Relaxed surfaces of Cs3SeS4 (P-1)

Miller indices refer to the conventional cell with roughly a = 6.7 Å, b = 5.2 Å, c = 17.8 Å, alpha = 86.6°, beta = 86.2°, gamma = 112.7°. A slab's termination, or an adsorbate's site, needn't be the most stable one. Unless it was free, the lattice is the bulk crystal's, which may come from another functional.

A (01-3) slab (24 Cs, 32 S and 8 Se atoms), relaxed in r2SCAN+rVV10 with the first 28 atoms held:
64
Lattice="6.685 0 0 1.8914 23.784 0 0 0 31.7731" pbc="T T F"
Cs 4.729 11.586 12.748
S 4.013 3.902 12.783
Se 6.748 8.633 12.835
S 3.024 0.749 13.673
S 2.792 19.552 13.844
Cs 6.431 21.185 13.783
Cs 0.48 5.177 13.854
S 3.334 2.649 14.394
Cs 5.646 17.024 14.384
Cs 6.381 1.016 14.455
S 3.102 21.452 14.565
S 3.488 6.119 15.26
Se 6.063 13.567 15.403
Cs 1.397 10.614 15.49
S 2.113 18.298 15.455
S 2.023 7.074 16.319
Cs 2.74 14.758 16.283
Se 4.758 11.805 16.37
S 7.334 19.253 16.513
S 1.035 3.92 17.208
Cs 2.549 0.572 17.318
Cs 5.175 8.348 17.389
S 7.488 22.723 17.379
S 1.344 5.82 17.929
Cs 3.657 20.195 17.919
Cs 4.391 4.187 17.99
S 5.906 0.839 18.1
S 6.809 21.469 18.99
S 0.174 0.852 7.899
Cs 5.456 4.119 8.305
Se 3.557 7.158 8.454
S 5.041 0.43 8.734
Cs 6.963 8.317 9.093
Se 2.196 5.396 9.341
Cs 3.893 22.114 9.447
S 4.341 15.67 10.16
S 7.215 21.222 10.305
Cs 2.22 2.167 10.525
Cs 2.188 18.357 10.511
S 5.555 17.264 10.573
S 7.111 23.286 10.58
Cs 7.247 14.079 11.216
S 5.483 2.969 11.725
Cs 3.397 7.429 11.948
Se 1.281 10.479 11.875
S 3.805 14.801 11.98
S 2.582 16.047 13.073
S 1.505 9.427 18.7
Cs 6.092 14.053 18.901
Se 3.972 16.855 18.916
S 6.964 10.735 19.714
Se 2.772 15.022 19.884
Cs 7.362 17.96 19.854
S 5.472 22.457 20.159
Cs 3.538 11.476 20.436
S 2.542 2.206 20.686
S 2.665 4.221 21.093
S 5.175 8.353 21.204
Cs 2.035 23.163 21.345
Cs 1.855 7.28 21.397
S 6.405 9.949 21.567
Cs 5.982 3.296 21.842
S 2.93 1.114 22.439
S 1.42 1.39 23.768

A (01-3) slab (36 Cs, 48 S and 12 Se atoms), relaxed in r2SCAN+rVV10 with the first 32 atoms held:
96
Lattice="6.685 0 0 1.8914 23.784 0 0 0 38.8431" pbc="T T F"
S 2.023 7.074 16.319
Cs 2.74 14.758 16.283
Se 4.758 11.805 16.37
S 7.334 19.253 16.513
S 1.035 3.92 17.208
Cs 2.549 0.572 17.318
Cs 5.175 8.348 17.389
S 7.488 22.723 17.379
S 1.344 5.82 17.929
Cs 3.657 20.195 17.919
Cs 4.391 4.187 17.99
S 5.906 0.839 18.1
S 1.498 9.29 18.795
Se 4.074 16.739 18.938
Cs 6.092 13.785 19.025
S 6.809 21.469 18.99
Cs 7.435 17.929 19.818
S 6.719 10.245 19.854
Se 2.769 14.976 19.905
S 5.344 22.424 20.048
S 5.73 7.092 20.743
S 3.606 2.111 20.914
Cs 0.56 3.744 20.853
Cs 3.186 11.52 20.924
Cs 2.401 7.359 21.525
S 6.04 8.992 21.464
Cs 8.352 23.367 21.454
S 3.916 4.011 21.635
S 6.193 12.462 22.33
S 2.927 0.857 22.525
Se 2.084 19.91 22.473
Cs 4.103 16.957 22.56
S 0.214 0.878 7.962
Cs 5.464 4.121 8.32
Se 3.541 7.134 8.443
S 5.066 0.442 8.753
Cs 6.953 8.324 9.043
Se 2.185 5.384 9.363
Cs 3.905 22.055 9.388
S 4.213 15.546 10.168
S 7.226 21.2 10.266
S 5.428 17.152 10.546
Cs 2.071 18.25 10.498
Cs 2.289 2.166 10.595
S 7.112 23.256 10.579
Cs 7.08 13.994 11.398
S 5.524 2.97 11.743
Se 1.194 10.495 11.817
Cs 3.396 7.448 11.915
S 3.688 14.707 12.008
S 4.141 3.982 12.839
Se 6.754 8.615 12.78
Cs 4.559 11.331 12.877
S 2.522 16.015 13.093
Cs 6.415 21.372 13.731
S 3.126 0.847 13.776
Cs 0.602 5.19 13.778
S 2.721 19.608 13.82
Cs 5.62 17.069 14.281
Cs 6.464 1.093 14.487
S 3.437 2.745 14.485
S 3.102 21.48 14.549
S 3.528 6.161 15.279
Se 6.045 13.538 15.314
S 2.118 18.325 15.43
Cs 1.365 10.572 15.485
Cs 5.461 21.135 23.329
S 4.679 13.38 23.376
Se 7.468 18.178 23.508
S 1.473 1.796 23.614
S 3.638 10.24 24.237
S 1.785 5.177 24.432
Cs 5.285 6.773 24.469
Cs 7.816 14.649 24.604
Cs 4.559 2.772 24.862
Cs 6.995 10.311 25.022
S 4.071 12.103 24.972
S 1.937 7.022 25.28
S 4.201 15.732 25.787
S 0.978 3.775 25.992
Cs 2.186 20.395 25.96
Se 6.741 23.209 25.958
S 2.998 17.04 26.828
Se 5.57 21.364 26.941
Cs 1.554 0.443 26.961
S 6.485 4.853 27.239
Cs 6.28 17.818 27.46
S 5.272 8.424 27.723
S 5.362 10.439 28.142
S 1.181 14.668 28.312
Cs 3.049 5.363 28.37
Cs 4.538 13.532 28.465
S 2.438 16.243 28.675
Cs 2.001 9.367 28.792
S 5.671 7.313 29.458
S 4.123 7.485 30.759

A (-211) slab (24 Cs, 32 S and 8 Se atoms), relaxed in r2SCAN+rVV10 with the first 22 atoms held:
64
Lattice="9.8761 0 0 -2.1276 18.1274 0 0 0 29.7483" pbc="T T F"
S 6.578 12.959 12.852
Se 4.421 0.386 12.963
Cs 5.035 16.149 13.211
Cs 0.883 0.596 13.398
Se 1.496 16.359 13.646
S 9.215 3.786 13.757
Cs 5.797 3.386 14.469
S 5.888 9.584 14.519
Cs 1.686 9.226 14.64
S 7.548 12.576 14.609
S 2.23 5.601 14.836
S 7.71 10.453 14.912
S 2.392 3.478 15.139
Cs 8.254 6.828 15.108
S 4.052 6.47 15.229
Cs 4.143 12.668 15.279
S 0.724 12.268 15.991
Se 6.316 17.822 16.103
Cs -0.819 15.458 16.35
Cs 2.778 18.033 16.537
Se 5.518 15.668 16.785
S 3.362 3.095 16.897
S 4.454 5.137 8.49
Cs 3.577 10.801 8.484
S 4.119 7.178 8.556
Cs 7.999 5.509 8.673
S 5.889 8.212 8.843
S 1.95 13.461 9.64
Se 0.313 1.251 9.954
Cs 0.746 16.859 10.115
Cs 6.723 1.317 10.255
S 5.142 4.474 10.323
Se 7.211 17.216 10.553
S 3.496 13.243 10.914
S 1.623 10.236 11.238
Cs 1.812 4.091 11.356
Cs 7.645 10.042 11.388
S -0.252 7.187 11.774
S 7.805 6.244 11.897
Cs 4.271 7.595 11.927
S 3.293 11.149 11.948
S 8.161 4.172 12.04
Cs 0.386 13.253 12.601
Cs -0.322 2.801 17.147
S 1.779 11.882 17.708
S 6.647 4.904 17.801
Cs 5.668 8.459 17.821
S 2.134 9.81 17.852
S 0.316 8.866 17.974
Cs 2.295 6.012 18.36
Cs 8.128 11.963 18.393
S 8.316 5.817 18.511
S 6.444 2.811 18.835
Se 0.602 16.966 19.195
S 4.797 11.58 19.425
Cs 3.217 14.737 19.494
Cs 7.067 17.322 19.633
Se -0.25 14.803 19.794
S 7.99 2.593 20.108
S 4.051 7.842 20.905
Cs 1.941 10.545 21.076
S 5.821 8.876 21.192
Cs 6.363 5.252 21.265
S 5.485 10.917 21.258

A (-211) slab (36 Cs, 48 S and 12 Se atoms), relaxed in r2SCAN+rVV10 with the first 22 atoms held:
96
Lattice="9.8761 0 0 -2.1276 18.1274 0 0 0 36.0271" pbc="T T F"
S 0.724 12.268 15.991
Se 6.316 17.822 16.103
Cs -0.819 15.458 16.35
Cs 2.778 18.033 16.537
Se 5.518 15.668 16.785
S 3.362 3.095 16.897
Cs -0.057 2.695 17.608
S 0.034 8.893 17.659
S 1.694 11.885 17.749
Cs 5.708 8.535 17.78
S 6.253 4.91 17.976
S 1.856 9.762 18.051
Cs 2.4 6.137 18.248
S 6.414 2.787 18.278
S 8.074 5.779 18.368
Cs 8.165 11.977 18.419
S 4.747 11.577 19.131
Se 0.462 17.131 19.242
Cs 3.203 14.766 19.49
Cs 6.8 17.341 19.677
Se -0.335 14.977 19.925
S 7.384 2.404 20.036
S 4.517 5.242 8.355
S 4.173 7.277 8.434
Cs 3.55 10.873 8.439
Cs 8.038 5.604 8.736
S 5.927 8.324 8.775
S 1.879 13.496 9.667
Se 0.307 1.294 9.958
Cs 0.717 16.908 10.102
Cs 6.719 1.407 10.234
S 5.099 4.542 10.211
Se 7.181 17.267 10.549
S 3.458 13.285 10.898
S 1.596 10.288 11.193
Cs 7.661 10.094 11.303
Cs 1.8 4.098 11.408
S -0.271 7.21 11.754
Cs 4.277 7.632 11.822
S 3.273 11.175 11.91
S 7.786 6.278 11.988
S 8.115 4.208 12.09
Cs 0.376 13.287 12.669
S 6.712 13.044 12.844
Se 4.435 0.448 12.917
Cs 5.017 16.118 13.13
Cs 0.841 0.623 13.42
Se 1.482 16.449 13.639
S 9.182 3.761 13.788
S 5.937 9.483 14.411
Cs 1.607 9.239 14.54
Cs 5.821 3.395 14.578
S 7.435 12.534 14.681
S 7.718 10.437 14.813
S 2.155 5.599 14.869
S 2.393 3.494 15.137
S 3.97 6.53 15.136
Cs 8.434 6.857 15.173
Cs 4.119 12.666 15.216
Cs 3.99 2.005 20.811
Cs -0.326 7.814 20.854
S 4.138 8.142 20.891
S 5.716 11.178 20.89
S 0.391 4.235 21.214
S 5.954 9.073 21.158
S 0.673 2.137 21.346
Cs 2.287 11.276 21.449
Cs 6.502 5.432 21.488
S 2.172 5.189 21.616
S -1.073 10.91 22.239
Se 4.499 16.35 22.388
Cs 7.268 14.049 22.607
Cs 0.964 16.681 22.897
Se 3.674 14.223 23.11
S 1.397 1.628 23.183
Cs 7.733 1.385 23.358
S -0.007 10.463 23.938
S 0.322 8.393 24.039
S 4.836 3.496 24.117
Cs 3.832 7.04 24.205
S 8.38 7.462 24.273
Cs 6.309 10.573 24.62
Cs 0.447 4.578 24.724
S 6.513 4.384 24.834
S 4.65 1.387 25.129
Se -1.201 15.532 25.478
S 3.009 10.129 25.816
Cs 1.39 13.265 25.793
Cs 5.264 15.891 25.925
Se 7.802 13.378 26.07
S 6.229 1.175 26.36
S 2.181 6.347 27.252
Cs 0.07 9.068 27.291
Cs 4.559 3.798 27.588
S 3.936 7.395 27.593
S 3.592 9.43 27.672

A (11-3) slab (30 Cs, 40 S and 10 Se atoms), relaxed in r2SCAN+rVV10 with the first 28 atoms held:
80
Lattice="9.8897 0 0 -1.9422 21.1816 0 0 0 30.6272" pbc="T T F"
Cs 4.987 2.353 13.173
S 6.402 19.89 13.439
Cs 0.975 15.997 13.453
Cs 0.543 20.251 13.556
S 3.338 13.215 13.891
S 4.433 20.194 13.894
S 3.164 9.801 14.05
S 4.259 16.779 14.054
Cs 7.054 9.743 14.388
S 1.195 10.105 14.505
Cs 6.623 13.997 14.491
Cs 4.552 6.46 14.771
S 3.664 18.51 14.989
Se 8.164 6.388 15.206
Se 7.239 4.187 15.421
S -0.093 13.247 15.638
Cs 0.961 4.116 15.856
S 4.319 0.471 16.122
Cs 6.838 17.76 16.136
Cs 8.349 0.832 16.239
S 2.349 0.775 16.577
S -0.688 14.978 16.574
S -0.862 11.563 16.733
S 0.233 18.542 16.737
Cs 3.028 11.506 17.071
S 7.058 11.867 17.188
Cs 2.597 15.76 17.174
Cs 0.526 8.222 17.454
S 3.929 15.514 8.637
Cs 0.65 15.744 8.594
S 2.155 12.586 8.666
Cs 6.604 13.712 8.723
Cs 3.156 2.564 9.165
Cs 4.533 10.378 9.724
S 3.293 13.915 9.81
Se 6.461 2.597 9.969
S 1.382 5.259 10.212
S 7.944 9.96 10.264
Se 5.558 0.411 10.357
Cs 9.043 0.426 10.519
S -1.011 18.3 10.547
S 1.027 18.29 10.797
Cs 4.493 18.184 10.913
S 7.312 11.602 11.34
S 7.657 8.221 11.379
S 8.253 15.068 11.392
Cs 1.164 8.264 11.647
S 5.689 7.786 11.72
Cs 0.691 12.444 11.839
Cs 8.278 4.83 11.938
S 7.912 17.045 11.899
Se 2.259 4.59 12.112
Se 1.289 2.491 12.715
S 3.885 11.498 12.953
S -0.314 20.259 17.674
Se 4.224 8.084 17.912
Se 3.254 5.986 18.515
Cs 7.125 5.746 18.689
S 5.549 14.712 18.728
Cs 2.88 19.313 18.788
S -0.175 2.789 18.907
Cs 4.35 2.311 18.98
S 7.746 2.354 19.249
S 5.208 16.689 19.235
S 6.149 20.155 19.287
Cs -0.922 13.573 19.715
S 2.544 13.467 19.83
Cs 6.36 10.149 20.108
S 4.582 13.457 20.08
Se -0.045 10.164 20.27
S 7.459 0.615 20.363
S 4.132 5.316 20.415
Se 8.942 7.978 20.658
S 0.278 17.842 20.817
Cs 0.98 0.198 20.904
Cs 2.357 8.012 21.462
Cs 6.857 18.045 21.905
Cs 2.922 16.013 22.034
S -0.358 16.243 21.99
S 1.417 19.171 21.961

A (11-3) slab (42 Cs, 56 S and 14 Se atoms), relaxed in r2SCAN+rVV10 with the first 28 atoms held:
112
Lattice="9.8897 0 0 -1.9422 21.1816 0 0 0 35.9934" pbc="T T F"
Cs 0.961 4.116 15.856
S 4.319 0.471 16.122
Cs 6.838 17.76 16.136
Cs 8.349 0.832 16.239
S 2.349 0.775 16.577
S -0.688 14.978 16.574
S -0.862 11.563 16.733
S 0.233 18.542 16.737
Cs 3.028 11.506 17.071
S 7.058 11.867 17.188
Cs 2.597 15.76 17.174
Cs 0.526 8.222 17.454
S -0.362 20.273 17.672
Se 4.138 8.151 17.889
Se 3.213 5.95 18.104
S 5.771 15.009 18.321
Cs 6.825 5.878 18.54
S 0.293 2.233 18.805
Cs 2.812 19.523 18.819
Cs 4.323 2.595 18.922
S 8.213 2.537 19.26
S 5.175 16.74 19.257
S 5.002 13.326 19.416
S 6.097 20.304 19.42
Cs -0.998 13.269 19.754
S 3.032 13.63 19.871
Cs -1.429 17.522 19.857
Cs 6.39 9.985 20.137
S 4.182 15.327 8.562
Cs 0.919 15.766 8.635
Cs 6.9 13.583 8.736
S 2.223 12.523 8.835
Cs 3.339 2.514 9.205
S 3.493 13.838 9.849
Se 6.656 2.532 9.941
Cs 4.658 10.396 9.892
S 1.549 5.238 10.175
Se 5.791 0.328 10.321
S 8.112 10.049 10.425
Cs 9.261 0.414 10.467
S -0.708 18.38 10.467
S 1.305 18.33 10.848
Cs 4.72 18 10.869
S 8.442 15.186 11.347
Cs 1.393 8.286 11.534
S 7.863 8.29 11.507
S 7.379 11.646 11.512
S 5.918 7.679 11.641
S 8.118 17.178 11.797
Cs 8.43 4.832 11.925
Cs 0.745 12.516 11.998
Se 2.429 4.584 12.081
Se 1.462 2.49 12.687
Cs 5.179 2.24 13.146
S 3.901 11.696 13.052
S 6.628 19.969 13.462
Cs 1.015 16.179 13.601
S 4.576 20.088 13.606
Cs 0.476 20.263 13.555
S 3.327 9.901 14.039
S 3.343 13.339 14.123
Cs 6.657 14.02 14.249
S 4.285 16.758 14.176
Cs 6.939 9.712 14.475
S 1.324 9.955 14.467
Cs 4.6 6.468 14.745
S 3.816 18.623 14.933
Se 8.211 6.392 15.212
Se 7.262 4.202 15.399
S -0.107 13.242 15.64
S 7.458 0.858 20.353
Se 0.089 9.899 20.595
Se 9.03 7.709 20.781
S 1.593 16.659 21.06
Cs 2.751 7.633 21.248
S 6.027 4.146 21.527
Cs 0.412 4.389 21.518
Cs 0.694 0.081 21.744
S 1.124 18.525 21.818
S 4.008 0.762 21.87
S 4.024 4.199 21.955
Cs 4.933 15.02 22.438
S 0.833 15.195 22.388
Cs 4.394 19.103 22.393
S -1.219 15.313 22.531
Cs 2.172 11.861 22.847
S 3.45 2.405 22.941
Se 5.889 11.611 23.306
Se 4.922 9.516 23.912
Cs 6.606 1.585 23.995
Cs 8.811 9.268 24.068
S 7.181 18.104 24.196
S 1.433 6.422 24.352
S -0.028 2.454 24.481
S -0.512 5.811 24.487
Cs 5.958 5.815 24.459
S 6.857 20.096 24.646
S 4.104 16.953 25.145
Cs 0.689 17.282 25.124
Cs 7.98 13.686 25.526
S 6.117 16.902 25.526
S 9.129 4.051 25.569
Se 1.56 13.772 25.672
S 5.803 8.862 25.819
S 3.858 0.262 26.144
Cs 2.693 3.705 26.102
Se 0.695 11.569 26.052
Cs 4.012 11.586 26.788
S 5.128 1.577 27.158
Cs 0.451 0.518 27.257
Cs 4.49 19.516 27.358
S 1.227 19.956 27.432
